Relaxed surfaces of MnLi14N5 (Cmcm)

Miller indices refer to the conventional cell with roughly a = 6.3 Å, b = 18.2 Å, c = 7.7 Å. A slab's termination, or an adsorbate's site, needn't be the most stable one. Unless it was free, the lattice is the bulk crystal's, which may come from another functional.

A (130) slab (168 Li, 12 Mn and 60 N atoms), relaxed in r2SCAN with the first 96 atoms held:
240
Lattice="13.1205 0 0 0 15.4238 0 0 0 27.391" pbc="T T F"
Li 1.029 0.057 11.228
Li 1.029 3.799 11.228
Li 1.029 7.769 11.228
Li 1.029 11.511 11.228
N 8.58 0 11.51
N 8.58 3.856 11.51
Li 8.539 5.784 11.468
N 8.58 7.712 11.51
N 8.58 11.568 11.51
Li 8.539 13.496 11.468
Li 8.621 1.928 11.553
Li 8.621 9.64 11.553
Li 3.01 3.913 11.793
Li 3.01 7.655 11.793
Li 3.01 11.624 11.793
Li 3.01 15.367 11.793
Li 10.589 0.019 12.115
Li 10.589 3.837 12.115
Li 10.589 7.731 12.115
Li 10.589 11.548 12.115
Li 5.107 1.928 12.445
N 5.04 3.883 12.376
Mn 5.067 5.784 12.405
N 5.04 7.685 12.376
Li 5.107 9.64 12.445
N 5.04 11.595 12.376
Mn 5.067 13.496 12.405
N 5.04 15.397 12.376
Li 12.626 0.057 12.695
Li 12.626 3.799 12.695
Li 12.626 7.769 12.695
Li 12.626 11.511 12.695
Li 7.089 0 12.946
Li 7.089 3.856 12.946
Li 7.089 7.712 12.946
Li 7.089 11.568 12.946
Li 1.488 1.928 13.23
Li 1.488 9.64 13.23
N 1.517 0.007 13.26
N 1.517 3.849 13.26
Li 1.536 5.784 13.28
N 1.517 7.719 13.26
N 1.517 11.561 13.26
Li 1.536 13.496 13.28
Li 9.108 0.019 13.541
Li 9.108 3.837 13.541
Li 9.108 7.731 13.541
Li 9.108 11.548 13.541
Li 3.512 3.875 13.85
Li 3.512 7.693 13.85
Li 3.512 11.587 13.85
Li 3.512 15.404 13.85
Li 11.083 1.928 14.111
N 11.102 3.863 14.131
N 11.102 7.705 14.131
Li 11.083 9.64 14.111
N 11.102 11.575 14.131
N 11.102 15.417 14.131
Li 11.132 5.784 14.161
Li 11.132 13.496 14.161
Li 5.531 0 14.445
Li 5.531 3.856 14.445
Li 5.531 7.712 14.445
Li 5.531 11.568 14.445
Li 13.115 3.913 14.696
Li 13.115 7.655 14.696
Li 13.115 11.624 14.696
Li 13.115 15.367 14.696
Li 7.513 5.784 14.946
Li 7.513 13.496 14.946
N 7.58 0.027 15.015
Mn 7.552 1.928 14.986
N 7.58 3.829 15.015
N 7.58 7.739 15.015
Mn 7.552 9.64 14.986
N 7.58 11.541 15.015
Li 2.03 3.875 15.276
Li 2.03 7.693 15.276
Li 2.03 11.587 15.276
Li 2.03 15.404 15.276
Li 9.609 0.057 15.598
Li 9.609 3.799 15.598
Li 9.609 7.769 15.598
Li 9.609 11.511 15.598
Li 3.999 5.784 15.838
Li 3.999 13.496 15.838
N 4.04 0 15.881
Li 4.08 1.928 15.923
N 4.04 3.856 15.881
N 4.04 7.712 15.881
Li 4.08 9.64 15.923
N 4.04 11.568 15.881
Li 11.59 3.913 16.163
Li 11.59 7.655 16.163
Li 11.59 11.624 16.163
Li 11.59 15.367 16.163
Li 10.202 3.864 6.241
Li 10.202 11.576 6.241
Li 0.068 2.144 6.63
Li 0.068 9.856 6.63
Li 5.057 0.266 7.348
Li 5.057 7.978 7.348
Li 7.366 3.94 7.478
Li 7.655 7.681 7.485
Li 7.366 11.652 7.478
Li 7.655 15.392 7.485
Li 11.343 0.442 7.839
Li 11.343 8.154 7.839
Li 2.509 7.65 7.922
Li 2.509 15.362 7.922
N 9.437 3.932 7.993
Mn 9.673 5.857 8.006
N 9.437 11.644 7.993
Mn 9.673 13.569 8.006
Li 9.48 1.964 8.106
N 9.475 7.708 8.144
Li 9.48 9.675 8.106
N 9.475 15.42 8.144
Li 4.051 3.743 8.311
Li 4.051 11.455 8.311
N 12.639 1.937 8.395
Li 11.546 3.668 8.376
N 12.639 9.649 8.395
Li 11.547 11.38 8.376
N 6.162 0.038 8.826
N 6.162 7.75 8.826
Li 0.981 3.4 8.876
Li 6.021 5.8 8.87
Li 0.981 11.111 8.876
Li 6.021 13.512 8.87
Li 6.127 1.969 8.958
N 6.062 3.874 8.962
Li 6.127 9.681 8.958
N 6.062 11.586 8.962
Li 0.47 0.28 9.161
Li 0.47 7.992 9.161
Li 8.038 3.976 9.504
Li 8.038 11.688 9.504
Li 8.083 7.663 9.586
Li 8.083 15.375 9.586
Li 2.558 1.857 9.828
N 2.629 3.783 9.84
Li 2.461 5.693 9.762
N 2.383 7.629 9.784
Li 2.558 9.569 9.828
N 2.629 11.495 9.84
Li 2.461 13.405 9.762
N 2.383 15.341 9.784
Li 4.38 7.61 9.878
Li 4.38 15.322 9.878
Li 10.198 0.165 10.008
Li 10.198 7.877 10.008
Mn 12.186 1.97 10.111
Li 10.057 3.741 10.068
Mn 12.186 9.682 10.111
Li 10.057 11.453 10.068
Li 4.551 3.912 10.348
Li 4.551 11.624 10.348
Li 12.065 5.788 10.422
Li 12.065 13.5 10.422
N 12.059 3.688 10.707
N 12.059 11.4 10.707
N 12.134 0.27 10.77
N 12.134 7.982 10.77
Li 6.567 3.895 10.936
Li 6.446 7.689 10.891
Li 6.567 11.607 10.936
Li 6.446 15.401 10.891
Li 6.056 0.066 16.451
Li 6.168 3.845 16.494
Li 6.056 7.777 16.451
Li 6.168 11.556 16.494
N 0.484 4.137 16.643
N 0.484 11.849 16.643
N 0.551 7.562 16.688
N 0.551 15.274 16.688
Li 8.075 0.002 17.035
Li 0.535 1.952 16.983
Li 8.075 7.714 17.035
Li 0.535 9.664 16.983
Mn 0.428 5.85 17.303
Li 2.544 7.612 17.335
Mn 0.428 13.562 17.303
Li 2.544 15.324 17.335
Li 2.414 4.016 17.402
Li 2.414 11.728 17.402
Li 10.13 1.815 17.509
Li 8.243 3.775 17.47
Li 10.13 9.527 17.509
Li 8.243 11.487 17.47
N 10.229 3.734 17.589
N 10.003 7.629 17.553
N 10.229 11.446 17.589
N 10.003 15.341 17.553
Li 10.119 5.688 17.685
Li 10.119 13.4 17.685
Li 4.538 3.781 17.809
Li 4.538 11.493 17.809
Li 4.586 0.111 17.887
Li 4.586 7.823 17.887
Li 12.155 4.107 18.228
Li 12.155 11.819 18.228
N 6.575 0.022 18.412
Li 6.481 5.832 18.404
N 6.575 7.734 18.412
Li 6.481 13.544 18.404
Li 6.64 1.956 18.502
N 6.475 3.907 18.545
Li 11.718 7.362 18.453
Li 6.64 9.667 18.502
N 6.475 11.619 18.545
Li 11.718 15.074 18.453
N 13.041 5.826 19.005
N 13.041 13.537 19.005
Li 1.14 7.438 19.148
Li 8.585 7.624 19.068
Li 1.14 15.15 19.148
Li 8.585 15.336 19.068
N 3.149 3.827 19.271
Li 3.202 5.786 19.276
N 3.149 11.539 19.271
Li 3.202 13.498 19.276
N 3.217 0.043 19.436
Li 10.199 3.412 19.437
N 3.217 7.755 19.436
Li 10.199 11.124 19.437
Mn 2.995 1.976 19.464
Mn 2.995 9.688 19.465
Li 1.246 4.29 19.58
Li 1.246 12.001 19.58
Li 5.331 0.1 19.904
Li 5.015 3.8 19.908
Li 5.331 7.812 19.904
Li 5.015 11.512 19.908
Li 7.68 4.196 19.952
Li 7.68 11.908 19.952
Li 11.999 5.582 20.532
Li 11.998 13.294 20.532
Li 2.736 0.063 21.251
Li 2.736 7.775 21.251

A (113) slab (168 Li, 12 Mn and 60 N atoms, net moment 2.1 μB), relaxed in r2SCAN with the first 98 atoms held:
240
Lattice="9.629 0 0 3.4423 19.4585 0 0 0 28.4231" pbc="T T F"
Li 5.486 3.751 11.368
Mn 12.409 18.479 11.372
N 8.267 13.325 11.467
Li 7.564 3.391 11.564
Li 4.09 8.182 11.617
Li 10.339 12.945 11.599
N 9.629 3.056 11.73
Li 8.982 17.389 11.843
Li 2.065 2.721 11.896
Li 2.732 12.626 11.86
N 4.805 12.246 11.992
Li 4.143 2.362 12.091
Mn 10.291 7.093 12.087
Li 6.889 11.848 12.135
N 6.192 1.966 12.208
Li 8.237 1.607 12.334
Li 8.959 11.486 12.27
Li 5.449 16.266 12.327
N 11.004 11.147 12.444
Li 0.677 1.261 12.505
Li 6.958 6.033 12.545
N 2.762 0.884 12.697
Li 3.424 10.791 12.652
Li 5.502 10.402 12.78
Li 11.723 15.199 12.788
Li 6.856 0.119 12.936
Li 4.835 0.527 12.883
N 7.567 10.052 12.91
Li 3.411 4.905 13.032
Li 9.632 9.702 13.04
N 12.371 19.22 13.123
Li 2.08 9.313 13.167
Li 8.175 14.071 13.275
Li 4.827 18.843 13.315
N 4.13 8.957 13.375
Li 9.685 3.838 13.492
Li 6.896 18.497 13.485
Li 6.175 8.618 13.55
N 8.941 18.138 13.612
Li 8.244 8.256 13.685
Mn 4.843 13.011 13.732
Li 10.991 17.742 13.729
N 10.329 7.858 13.828
Li 3.44 17.383 13.924
Li 6.152 2.715 13.977
Li 2.773 7.478 13.96
N 5.505 17.048 14.09
Li 4.794 7.159 14.22
Li 11.044 11.922 14.203
Li 7.569 16.713 14.256
Mn 2.724 1.625 14.448
N 6.867 6.779 14.352
Li 8.952 6.38 14.495
Li 9.647 16.353 14.451
Li 1.392 6.019 14.63
N 11.697 15.957 14.568
Li 7.511 10.798 14.688
Li 4.113 15.598 14.694
N 3.437 5.68 14.804
Li 9.021 0.566 14.905
Li 6.182 15.252 14.865
Li 5.486 5.324 15.013
Li 7.564 4.935 15.14
Li 4.156 9.732 15.148
N 8.267 14.875 15.057
Li 10.339 14.518 15.244
N 9.629 4.585 15.27
Li 2.732 14.11 15.296
Li 2.065 4.234 15.4
Li 8.916 18.896 15.392
Li 4.143 3.845 15.527
N 4.805 13.753 15.483
Li 10.238 8.604 15.635
N 6.192 3.489 15.736
Li 6.889 13.376 15.675
Li 8.959 13.03 15.846
Li 8.237 3.151 15.91
Li 5.56 17.829 15.852
Li 0.677 2.789 16.045
N 11.004 12.67 15.972
Mn 6.905 7.544 16.092
Li 3.424 12.274 16.089
N 2.762 2.391 16.188
Li 4.835 2.01 16.32
Li 5.502 11.915 16.284
Li 11.656 16.706 16.337
N 7.567 11.58 16.45
Li 6.856 1.692 16.58
Li 3.477 6.454 16.563
Li 9.632 11.245 16.616
N 8.929 1.311 16.712
Li 2.08 10.886 16.811
Mn 8.229 15.616 16.808
Li 1.385 0.913 16.855
N 4.13 10.49 16.928
Li 3.454 0.551 16.99
Li 9.573 5.331 17.048
Li 6.175 10.131 17.055
Li 11.811 13.946 6.454
Li 6.154 1.482 7.139
Li 1.827 2.73 7.239
Li 4.846 3.665 7.195
Li 11.257 10.494 7.168
Li 9.535 12.667 7.166
Li 8.73 3.157 7.353
Li 3.831 12.141 7.403
Mn 6.003 17.789 7.52
Li 6.474 11.886 7.594
N 11.53 12.484 7.551
Li 7.589 7.402 7.789
N 6.785 3.353 7.861
N 3.622 2.448 7.962
Li 3.172 16.859 7.965
N 9.881 1.87 8.194
Li 4.437 6.452 8.205
N 8.305 11.625 8.244
Li 4.219 0.608 8.272
N 4.946 10.993 8.441
Li 2.137 1.155 8.512
Li 8.987 9.824 8.547
Li 8.727 15.629 8.464
Li 7.819 1.666 8.699
Li 10.093 5.453 8.724
Li 3.646 19.43 8.746
N 6.139 0.498 8.793
Li 4.618 9.153 8.841
Li 6.818 10.139 8.801
Li 5.648 14.881 8.814
Mn 6.943 4.744 8.878
Li 2.938 10.912 8.918
Li 10.302 11.55 8.856
Li 10.87 18.616 8.929
Li 5.355 2.358 8.983
N 10.968 9.692 8.965
Li 11.684 13.693 9.136
N 6.271 18.696 9.07
Li 2.464 8.211 9.313
N 7.743 8.426 9.341
Li 8.58 18.29 9.263
Li 3.23 3.496 9.476
Li 9.813 8.127 9.521
Mn 8.053 12.769 9.631
N 12.455 17.699 9.63
N 4.17 7.383 9.793
Li 6.107 7.521 9.851
Li 4.803 17.436 9.889
Li 9.824 2.466 9.956
Li 6.913 16.959 9.973
N 8.859 16.515 10.121
Li 10.845 16.512 10.131
Li 8.252 6.751 10.213
Li 5.035 11.679 10.174
Li 2.718 6.148 10.438
N 10.294 6.267 10.399
Li 3.364 15.882 10.456
Li 6.269 0.869 10.627
Li 4.831 5.635 10.568
N 5.486 15.525 10.587
N 6.906 5.114 10.68
Li 10.966 10.153 10.805
Li 9.706 14.803 10.818
Li 7.569 15.168 10.785
Li 2.774 0.122 10.874
Li 8.975 4.82 10.982
N 11.695 14.378 10.987
Li 7.745 9.288 11.102
Li 4.095 14.066 11.115
Li 1.447 4.577 11.231
N 3.457 4.17 11.266
Li 6.159 13.78 11.437
N 5.508 0.222 17.15
Li 10.995 19.256 17.213
Li 8.236 9.787 17.286
Li 4.936 14.525 17.337
Li 3.451 18.878 17.288
N 10.297 9.486 17.433
Li 6.215 4.242 17.541
N 5.491 18.608 17.54
Li 2.684 8.915 17.602
Li 4.803 8.631 17.651
Li 10.9 13.594 17.723
N 6.896 8.285 17.799
Li 9.643 17.827 17.83
Li 7.577 18.292 17.803
Li 2.401 3.205 17.917
Li 9.09 7.808 17.917
N 11.727 17.54 18.023
Li 7.647 12.403 18.183
Li 4.116 17.197 18.184
N 3.53 7.224 18.3
Li 6.237 16.786 18.287
Li 5.382 6.672 18.46
Li 1.677 6.861 18.506
N 8.262 16.455 18.519
Mn 8.974 1.632 18.611
Li 7.55 6.459 18.638
Li 4.219 11.143 18.754
Li 10.409 16.14 18.763
N 9.546 6.071 18.893
Li 5.867 0.75 18.964
Li 2.829 15.674 18.985
Mn 10.343 9.786 19.227
N 4.876 15.597 19.235
Li 3.937 2.058 19.311
Li 3.965 4.992 19.313
N 6.235 5.089 19.321
Li 8.927 14.68 19.336
Li 5.218 19.231 19.332
Li 8.244 4.59 19.4
Li 6.744 14.717 19.422
N 11.058 14.417 19.535
Li 1.248 4.767 19.65
Li 6.945 8.911 19.554
Li 12.064 18.514 19.672
N 2.685 3.456 19.789
Li 2.306 12.628 19.786
N 7.796 13.133 19.91
Li 6.082 3.282 20.004
Li 3.492 7.988 20.001
N 9.422 0.834 20.241
N 10.479 11.197 20.162
Li 9.775 13.036 20.205
Li 4.129 13.905 20.198
Li 7.715 17.145 20.241
Li 1.209 2.316 20.373
Li 9.545 7.222 20.404
Li 6.078 12.537 20.442
Li 8.482 11.381 20.518
N 4.148 11.96 20.49
N 5.323 1.566 20.601
Mn 5.075 16.661 20.676
Li 6.12 6.037 20.91
N 6.022 18.118 20.868
Li 7.335 1.254 20.999
Li 2.557 10.903 21.069
Li 4.099 0.141 21.177
Li 3.923 2.926 21.245
Li 11.425 15.15 21.198
Li 4.996 10.567 21.421
Li 4.241 19.165 21.479

A (111) slab (224 Li, 16 Mn and 80 N atoms, net moment 4 μB), relaxed in r2SCAN with the first 178 atoms held:
320
Lattice="9.9593 0 0 3.9877 18.8407 0 0 0 33.1334" pbc="T T F"
N 8.937 5.128 11.362
N 10.93 14.548 11.362
Li 4.613 8.868 11.546
Li 6.607 18.289 11.546
Li 0.491 1.275 11.61
Li 2.485 10.695 11.61
Li 8.244 3.155 11.662
Li 10.238 12.576 11.662
N 3.978 6.892 11.853
N 5.972 16.313 11.853
Li 7.677 1.209 12.045
Li 9.671 10.629 12.045
Li 5.471 3.09 12.097
Li 7.465 12.51 12.097
Li 3.342 4.917 12.161
Li 5.336 14.337 12.161
N 8.978 8.657 12.344
N 10.972 18.078 12.344
Li 2.697 2.929 12.506
Li 4.691 12.35 12.506
Li 10.45 4.901 12.582
Li 12.444 14.321 12.582
Li 8.273 6.676 12.662
Li 10.267 16.096 12.662
N 1.989 0.984 12.799
N 3.983 10.404 12.799
Li 7.599 4.703 12.955
Li 5.471 6.52 13.016
Li 9.593 14.124 12.955
Li 7.465 15.94 13.016
Li 3.312 8.456 13.084
Li 5.306 17.876 13.084
N 6.969 2.746 13.272
N 8.963 12.167 13.272
Li 2.668 6.477 13.401
Li 4.662 15.898 13.401
Mn 10.45 8.307 13.496
Mn 12.444 17.727 13.496
Li 6.338 0.785 13.627
Li 8.332 10.205 13.627
N 2.005 4.487 13.752
N 3.999 13.907 13.752
Li 7.629 8.23 13.926
Li 9.623 17.65 13.926
Li 3.477 0.71 13.985
Li 5.471 10.131 13.985
Li 1.358 2.505 14.088
Li 3.352 11.925 14.088
N 6.964 6.261 14.21
N 8.957 15.681 14.21
Li 0.616 0.596 14.332
Li 2.609 10.016 14.332
Li 8.457 2.39 14.435
Li 10.45 11.811 14.435
Li 6.298 4.291 14.494
Li 8.292 13.711 14.494
N 1.963 8.034 14.668
N 3.957 17.455 14.668
Li 5.595 2.316 14.793
Li 7.589 11.736 14.793
Mn 3.477 4.214 14.924
Mn 5.471 13.634 14.924
Li 1.3 6.044 15.019
Li 3.294 15.464 15.019
N 4.965 0.354 15.148
N 6.958 9.775 15.148
Li 10.615 4.065 15.336
Li 12.609 13.485 15.336
Li 8.457 6.001 15.404
Li 10.45 15.422 15.404
Li 6.328 7.818 15.465
Li 8.322 17.238 15.465
N 9.944 2.117 15.621
N 11.938 11.537 15.621
Li 5.654 5.845 15.758
Li 3.477 7.621 15.838
Li 7.648 15.266 15.758
Li 5.471 17.041 15.838
Li 9.236 0.171 15.914
Li 11.23 9.592 15.914
N 4.949 3.864 16.076
N 6.943 13.284 16.076
Li 6.463 0.011 16.323
Li 10.585 7.605 16.259
Li 8.457 9.431 16.323
Li 12.579 17.025 16.259
Li 4.257 1.892 16.375
Li 6.25 11.312 16.375
N 9.949 5.629 16.567
N 11.943 15.049 16.567
Li 1.483 1.826 16.81
Li 5.683 9.366 16.758
Li 3.477 11.246 16.81
Li 7.677 18.786 16.758
Li 9.314 3.653 16.874
Li 11.308 13.073 16.874
N 4.991 7.393 17.058
N 6.985 16.814 17.058
Li 8.669 1.665 17.219
Li 10.663 11.086 17.219
Li 6.463 3.637 17.296
Li 8.457 13.057 17.296
Li 4.286 5.412 17.375
Li 6.279 14.832 17.375
N 9.955 9.14 17.513
N 11.948 18.561 17.513
Li 3.612 3.439 17.669
Li 1.483 5.256 17.73
Li 5.605 12.86 17.669
Li 3.477 14.676 17.73
Li 9.284 7.192 17.798
Li 11.278 16.612 17.798
N 2.981 1.483 17.985
N 4.975 10.903 17.985
Li 8.64 5.213 18.115
Li 10.634 14.634 18.115
Mn 6.463 7.043 18.209
Mn 8.457 16.463 18.209
Li 4.344 8.941 18.34
Li 6.338 18.362 18.34
N 7.976 3.223 18.465
N 9.97 12.643 18.465
Li 3.642 6.966 18.64
Li 5.635 16.387 18.64
Li 11.442 8.867 18.698
Li 13.436 18.287 18.698
Li 7.33 1.241 18.801
Li 9.324 10.661 18.801
N 2.976 4.997 18.923
N 4.97 14.417 18.923
Li 8.581 8.752 19.045
Li 10.575 18.173 19.045
Li 4.469 1.126 19.149
Li 6.463 10.547 19.149
Li 2.31 3.027 19.207
Li 4.304 12.447 19.207
N 7.935 6.77 19.381
N 9.928 16.191 19.381
Li 1.607 1.052 19.507
Li 3.601 10.472 19.507
Mn 9.448 2.95 19.638
Mn 11.442 12.37 19.638
Li 7.271 4.78 19.732
Li 9.265 14.2 19.732
N 2.971 8.511 19.861
N 4.965 17.931 19.861
Li 6.627 2.801 20.049
Li 8.621 12.222 20.049
Li 4.469 4.737 20.117
Li 6.463 14.158 20.117
Li 2.34 6.554 20.178
Li 4.334 15.974 20.178
N 5.957 0.853 20.334
N 7.95 10.273 20.334
Li 1.666 4.582 20.471
Li 3.66 14.002 20.471
Li 9.448 6.357 20.551
Li 7.242 8.328 20.628
Li 11.442 15.777 20.551
Li 9.236 17.748 20.628
N 0.961 2.6 20.789
N 2.955 12.02 20.789
Li 6.597 6.341 20.973
Li 4.469 8.167 21.037
Li 8.591 15.761 20.973
Li 6.463 17.588 21.037
Li 0.269 0.628 21.089
Li 2.263 10.048 21.089
N 5.962 4.365 21.28
N 7.956 13.785 21.28
Li 7.455 0.562 21.523
Li 11.655 8.102 21.471
Li 9.448 9.982 21.523
Li 13.648 17.522 21.471
Li 5.326 2.389 21.587
Li 7.32 11.809 21.587
N 10.962 6.13 21.771
N 12.956 15.55 21.771
Li 5.552 2.981 6.614
Li 7.379 11.057 6.644
Li 9.209 18.468 6.703
Li 2.034 4.559 7.009
Li 7.323 1.227 7.346
Li 9.084 3.646 7.448
Li 1.831 2.109 7.527
Li 3.811 11.942 7.532
N 7.126 3.143 7.614
Li 6.86 4.969 7.686
Li 11.334 13.738 7.747
Li 6.987 15.969 7.812
Li 2.371 8.104 7.917
Li 8.406 13.625 7.942
Li 4.543 6.162 7.956
Li 4.431 17.584 7.989
N 3.234 9.999 8.141
N 8.061 11.765 8.15
Li 11.697 17.175 8.126
N 10.432 18.557 8.112
Li 3.748 15.063 8.231
N 0.946 3.783 8.34
Li 9.499 7.96 8.417
N 1.283 0.444 8.478
Mn 4.813 9.433 8.501
N 2.944 13.337 8.646
Mn 6.858 18.703 8.592
Li 6.657 7.6 8.671
Li 5.208 0.912 8.918
Li 10.809 5.748 8.872
Li 9.177 17.207 8.854
Li 7.234 10.327 9.023
Li 12.275 11.488 9
Li 10.198 1.966 9.053
N 8.056 15.241 9.103
Li 5.373 3.766 9.238
N 5.943 5.848 9.17
Li 9.597 11.465 9.183
Li 7.712 2.558 9.292
N 13.164 16.738 9.286
N 11.031 7.663 9.402
Li 11.73 9.518 9.402
Li 6.986 12.655 9.446
Li 2.585 3.673 9.538
Li 7.613 0.128 9.744
Li 4.434 13.105 9.828
Li 12.256 15.019 9.778
Li 13.79 18.68 9.797
N 5.913 9.158 9.926
N 7.889 18.603 10.032
Li 9.808 3.844 10.097
Mn 7.559 5.564 10.126
Mn 9.557 14.811 10.089
Li 11.678 13.001 10.237
Li 5.221 7.291 10.324
Li 7.334 16.666 10.336
N 8.889 1.66 10.471
N 10.956 11.047 10.49
Li 4.663 5.306 10.639
Li 2.501 7.216 10.648
Li 6.708 14.645 10.55
Li 4.584 16.433 10.583
Li 10.253 9.06 10.772
Li 3.447 1.558 10.881
N 3.982 3.48 10.885
Li 9.809 6.882 10.881
Li 5.436 10.93 10.978
N 5.895 12.862 11.005
Li 11.857 16.822 10.999
Li 7.462 8.775 11.15
Li 9.411 18.351 11.251
Li 2.522 2.327 21.882
Li 4.472 11.902 21.983
Li 10.036 3.856 22.134
N 6.038 7.816 22.128
Li 6.497 9.748 22.156
N 7.952 17.198 22.248
Li 4.499 0.279 22.252
Li 12.083 13.795 22.252
Li 11.639 11.617 22.361
Li 9.432 13.461 22.485
Li 7.27 15.371 22.494
Li 7.349 4.244 22.551
Li 5.225 6.033 22.583
N 10.936 9.631 22.644
N 9.016 0.177 22.663
Li 4.599 4.011 22.797
Li 6.712 13.386 22.809
Li 10.215 7.676 22.896
Mn 2.376 5.866 23.044
Mn 4.375 15.113 23.007
Li 12.085 16.834 23.037
N 4.045 2.074 23.101
N 6.02 11.519 23.207
Li 8.103 1.998 23.336
Li 7.499 7.573 23.305
Li 10.292 1.708 23.39
Li 9.636 5.658 23.355
Li 9.349 17.005 23.596
Li 4.948 8.023 23.687
Li 10.163 11.16 23.732
N 10.862 13.015 23.731
N 8.729 3.94 23.848
Li 4.221 18.119 23.841
Li 6.561 16.911 23.895
N 3.877 5.436 24.03
Li 2.337 9.213 23.95
N 5.99 14.83 23.963
Li 9.618 9.19 24.133
Li 4.699 10.351 24.11
Li 11.695 18.711 24.081
Li 2.738 0.925 24.215
Li 2.757 3.47 24.279
Li 11.084 14.929 24.262
Mn 5.075 1.975 24.541
N 8.989 7.341 24.487
Li 5.276 13.078 24.462
Mn 7.12 11.244 24.632
N 6.663 1.393 24.655
Li 12.393 12.718 24.716
N 10.987 16.894 24.793
Li 8.185 5.615 24.902
N 1.501 2.12 25.021
Li 10.195 3.502 25.007
N 3.872 8.913 24.984
N 8.699 10.678 24.993
Li 7.503 3.093 25.144
Li 3.528 7.052 25.191
Li 9.562 12.573 25.217
Li 7.391 14.515 25.177
Li 4.947 4.709 25.322
Li 10.558 6.94 25.386
Li 5.073 15.709 25.447
N 4.808 17.535 25.519
Li 8.122 8.736 25.601
Li 10.103 18.569 25.606
Li 12.809 17.032 25.686
Li 0.623 0.61 25.787
Li 9.899 16.118 26.124
Li 2.724 2.209 26.431
Li 4.554 9.62 26.49
Li 6.381 17.696 26.52

A (021) slab (112 Li, 8 Mn and 40 N atoms, net moment 1 μB), relaxed in r2SCAN with the first 58 atoms held:
160
Lattice="12.3366 0 0 3.2193 12.1859 0 0 0 25.7572" pbc="T T F"
Li 5.529 5.058 10.917
Li 7.138 11.151 10.917
N 7.248 1.344 11.241
Li 7.727 3.383 11.207
Li 8.267 5.428 11.207
N 8.857 7.437 11.241
Li 9.336 9.476 11.207
Li 9.877 11.521 11.207
Li 10.656 3.703 11.477
Li 12.266 9.796 11.477
N 0 0 11.826
Li 0.529 2.001 11.826
Li 1.081 4.092 11.826
N 1.61 6.093 11.826
Li 2.138 8.094 11.826
Li 2.691 10.185 11.826
Li 3.29 2.39 12.175
Li 4.899 8.483 12.175
Li 5.679 0.665 12.445
Li 6.22 2.71 12.445
N 6.698 4.749 12.411
Li 7.289 6.758 12.445
Li 7.829 8.803 12.445
N 8.308 10.842 12.411
Li 8.417 1.035 12.734
Li 10.027 7.128 12.734
Li 11.262 1.347 13.023
N 11.807 3.399 13.031
Li 12.347 5.452 13.023
Li 12.872 7.44 13.023
N 13.417 9.492 13.031
Li 13.956 11.545 13.023
Li 2.771 5.786 13.335
Li 4.381 11.879 13.335
N 4.583 2.048 13.603
Li 5.118 4.102 13.6
Li 5.644 6.091 13.6
N 6.193 8.141 13.603
Li 6.728 10.195 13.6
Li 7.253 12.184 13.6
Li 7.888 4.434 13.904
Li 9.497 10.527 13.904
N 9.65 0.71 14.172
Li 10.208 2.727 14.235
Li 10.748 4.773 14.235
N 11.26 6.803 14.172
Li 11.818 8.82 14.235
Li 12.358 10.866 14.235
Mn 13.025 3.077 14.455
Mn 14.635 9.17 14.455
Li 2.939 1.364 14.767
Li 3.491 3.455 14.767
N 4.02 5.456 14.767
Li 4.549 7.457 14.767
Li 5.101 9.548 14.767
N 5.63 11.549 14.767
Mn 5.742 1.742 15.08
Mn 7.352 7.835 15.08
Li 10.829 3.712 6.56
Li 12.343 9.766 6.59
Li 5.826 0.24 7.138
Li 3.394 2.197 7.149
Li 7.419 6.353 7.097
Li 5.025 8.312 7.148
Li 6.337 2.824 7.183
Li 8.001 8.921 7.201
Li 8.749 0.91 7.591
Li 10.424 7.227 7.609
Li 11.471 1.321 7.728
Li 13.083 7.407 7.739
N 12.056 3.184 7.856
N 6.984 4.511 7.857
N 13.651 9.277 7.867
N 8.578 10.61 7.944
N 4.954 1.775 8.084
N 6.581 7.864 8.076
Li 3.225 6.023 8.203
Li 4.814 12.095 8.209
Mn 8.561 4.243 8.426
Li 11.914 5.028 8.409
Mn 10.172 10.32 8.42
Li 13.531 11.125 8.384
Li 5.874 5.963 8.523
Li 7.464 12.073 8.532
Li 4.972 3.781 8.728
Li 6.612 9.882 8.728
N 10.011 0.766 8.952
Mn 1.085 2.787 9.02
N 11.624 6.838 8.972
Mn 2.696 8.887 9.01
Li 10.583 2.738 9.064
Li 12.199 8.827 9.083
N 4.329 5.473 9.545
Li 6.186 1.537 9.617
Li 3.392 1.591 9.588
Li 7.807 7.64 9.612
Li 5.012 7.682 9.58
N 5.928 11.569 9.55
Li 10.118 5.884 9.942
Li 11.726 11.966 9.943
Li 8.832 1.911 10.114
N 9.273 3.997 10.074
Li 10.449 8.005 10.131
N 10.887 10.087 10.072
Li 11.266 0.359 10.334
Li 12.878 6.439 10.342
Li 2.906 4.41 10.375
Li 4.518 10.494 10.373
Li 1.635 0.526 10.726
N 2.053 2.622 10.672
Li 3.249 6.625 10.721
N 3.663 8.711 10.665
Li 8.476 2.116 15.079
N 9.19 4.074 15.106
Li 10.085 8.209 15.079
N 10.799 10.167 15.106
Li 9.428 6.052 15.4
Li 11.038 12.145 15.4
Li 10.65 0.303 15.842
Li 12.26 6.397 15.842
Li 1.186 0.405 15.932
N 1.674 2.498 15.944
Li 2.796 6.498 15.931
N 3.284 8.591 15.945
Li 7.704 3.872 16.314
Li 9.313 9.965 16.313
N 7.099 1.622 16.399
Li 5.289 5.119 16.365
N 8.709 7.714 16.399
Li 6.898 11.212 16.364
Li 10.248 3.829 16.57
Li 1.574 4.363 16.624
Li 11.858 9.922 16.569
Li 3.183 10.456 16.624
Li 12.174 2.085 17.118
Li 13.783 8.179 17.118
Li 6.097 0.182 17.326
Li 2.932 2.049 17.277
Li 7.706 6.275 17.326
Li 4.541 8.143 17.277
Li 8.82 1.902 17.483
N 13.313 5.999 17.514
Li 10.429 7.995 17.483
N 14.924 12.093 17.514
Li 6.238 2.866 17.706
Li 7.847 8.959 17.706
N 6.889 4.65 17.868
N 8.499 10.743 17.869
N 10.45 3.043 18.192
N 12.06 9.136 18.192
Li 11.859 4.504 18.365
Li 13.469 10.597 18.365
Li 10.901 1.289 18.74
Li 8.76 4.091 18.699
Li 2.426 5.835 18.665
Li 12.51 7.382 18.74
Li 10.37 10.184 18.698
Li 4.036 11.927 18.665
Li 5.775 5.359 19.117
Li 7.384 11.452 19.117
